Relaxed structures: P63/mmc Ti3Al(0001) on P63/mmc Ru(0001)

3 cells of Ti3Al(0001) on 13 of Ru(0001), with [01-10] along [7-5-20]; the film is strained by −2.1% and −2.1% in the plane and +1.1% along its normal. The learned potential PET-MAD placed the film on the substrate, for up to three pairs of terminations. DFT then relaxed up to 6 Å on each side of the interface, with the rest of the substrate held and the rest of the film rigid, and the same atoms of each slab alone.

The strained slab of P63/mmc Ti3Al(0001) alone (15 Al and 45 Ti atoms), relaxed in r2SCAN+rVV10:
60
Lattice="-2.6992 9.3502 0 -6.7479 -7.0126 0 0 0 23.04" pbc="T T F"
Al -6.781 -3.89 6.804
Al -5.431 1.565 6.804
Al -4.081 7.019 6.804
Ti -4.072 -3.163 6.918
Ti -6.144 -1.153 6.897
Ti -3.375 -0.343 6.917
Ti -0.746 0.406 6.896
Ti -8.12 0.732 6.917
Ti -2.722 2.292 6.918
Ti -7.425 3.553 6.918
Ti -4.795 4.302 6.896
Ti -2.026 5.111 6.918
Ti -6.329 -5.422 9.156
Ti -5.664 -2.746 9.156
Ti -2.919 -1.95 9.167
Al -7.669 -0.776 9.199
Ti -4.979 0.033 9.155
Al -2.271 0.782 9.199
Ti -6.968 1.945 9.167
Ti -4.315 2.709 9.155
Ti -1.57 3.504 9.168
Al -6.32 4.678 9.199
Ti -3.63 5.487 9.155
Ti -2.965 8.162 9.155
Al -6.774 -3.892 11.52
Ti -4.061 -3.139 11.521
Ti -6.128 -1.161 11.52
Ti -3.383 -0.363 11.52
Ti -0.729 0.397 11.52
Ti -8.11 0.757 11.521
Al -5.424 1.562 11.52
Ti -2.711 2.315 11.521
Ti -7.432 3.533 11.52
Ti -4.778 4.293 11.52
Ti -2.034 5.091 11.52
Al -4.075 7.017 11.52
Al -7.672 -0.775 13.826
Al -2.273 0.783 13.826
Al -6.322 4.679 13.826
Ti -6.329 -5.429 13.878
Ti -5.663 -2.74 13.879
Ti -2.926 -1.948 13.878
Ti -4.979 0.026 13.878
Ti -6.975 1.948 13.878
Ti -4.313 2.714 13.879
Ti -1.577 3.506 13.878
Ti -3.629 5.48 13.878
Ti -2.963 8.169 13.879
Ti -4.05 -3.2 16.135
Ti -6.182 -1.147 16.137
Ti -3.342 -0.329 16.133
Ti -0.783 0.412 16.137
Ti -8.099 0.696 16.135
Ti -2.7 2.255 16.135
Ti -7.391 3.567 16.133
Ti -4.832 4.307 16.137
Ti -1.993 5.125 16.133
Al -6.775 -3.896 16.242
Al -5.426 1.559 16.242
Al -4.076 7.013 16.242
